Relaxed surfaces of MgIn (P4/mmm)

Miller indices refer to the conventional cell with roughly a = 3.2 Å, c = 4.3 Å. A slab's termination, or an adsorbate's site, needn't be the most stable one. Unless it was free, the lattice is the bulk crystal's, which may come from another functional.

A (101) slab (6 In and 6 Mg atoms), relaxed in r2SCAN:
12
Lattice="3.2183 0 0 0 5.435 0 0 0 27.307" pbc="T T F"
In 1.609 2.748 7.13
Mg 0 0.028 7.164
In 1.609 0.87 9.765
Mg 0 3.568 9.79
Mg 0 1.6 12.35
In 1.609 4.327 12.395
In 1.609 2.45 14.912
Mg 0 5.176 14.957
In 1.609 0.472 17.542
Mg 0 3.209 17.517
Mg 0 1.313 20.143
In 1.609 4.028 20.177

A (110) slab (7 In and 7 Mg atoms), relaxed in r2SCAN:
14
Lattice="4.3797 0 0 0 4.5513 0 0 0 27.994" pbc="T T F"
Mg 0 0 7.133
In 2.19 2.276 7.063
In 2.19 0 9.396
Mg 0 2.276 9.4
Mg 0 0 11.695
In 2.19 2.276 11.709
In 2.19 0 13.997
Mg 0 2.276 13.997
Mg 0 0 16.299
In 2.19 2.276 16.286
In 2.19 0 18.599
Mg 0 2.276 18.594
Mg 0 0 20.861
In 2.19 2.276 20.931

A (112) slab (20 In and 20 Mg atoms), relaxed in r2SCAN:
40
Lattice="6.3164 0 0 0 9.1027 0 0 0 30.1193" pbc="T T F"
Mg 0.115 0 7.317
In 3.281 0 7.252
In 1.627 2.231 8.71
In 1.627 6.872 8.71
Mg 4.765 2.228 8.802
Mg 4.765 6.875 8.802
In 6.211 4.551 10.136
Mg 3.039 4.551 10.172
Mg 3.108 0 10.434
In 6.306 0 10.43
Mg 1.413 2.325 11.879
In 4.578 2.318 11.922
Mg 1.413 6.778 11.879
In 4.578 6.785 11.922
In 2.927 4.551 13.444
In 2.916 0 13.536
Mg 6.082 0 13.477
Mg 6.091 4.551 13.47
In 1.276 2.269 15.06
Mg 4.434 2.292 15.06
In 1.276 6.833 15.06
Mg 4.434 6.811 15.06
Mg 2.786 0 16.642
In 5.952 0 16.583
Mg 2.777 4.551 16.65
In 5.941 4.551 16.675
Mg 1.139 2.325 18.24
In 4.29 2.318 18.198
Mg 1.139 6.778 18.24
In 4.29 6.785 18.198
In 2.562 0 19.689
Mg 5.76 0 19.686
Mg 5.829 4.551 19.947
In 2.657 4.551 19.984
Mg 4.103 2.228 21.317
Mg 4.103 6.875 21.317
In 0.925 2.231 21.409
In 0.925 6.872 21.409
Mg 2.436 0 22.802
In 5.587 0 22.868

A (100) slab (10 In and 10 Mg atoms), relaxed in r2SCAN:
20
Lattice="3.2183 0 0 0 8.7594 0 0 0 30.4314" pbc="T T F"
In 1.609 6.57 7.311
Mg 0 4.429 8.807
Mg 0 8.71 8.807
In 1.609 2.19 10.197
In 1.609 6.57 10.525
Mg 0 0.028 12.011
Mg 0 4.352 12.011
In 1.609 2.19 13.513
In 1.609 6.57 13.704
Mg 0 0 15.216
Mg 0 4.38 15.216
In 1.609 2.19 16.727
In 1.609 6.57 16.919
Mg 0 4.408 18.42
Mg 0 8.731 18.42
In 1.609 2.19 19.906
In 1.609 6.57 20.234
Mg 0 0.049 21.624
Mg 0 4.33 21.624
In 1.609 2.19 23.12
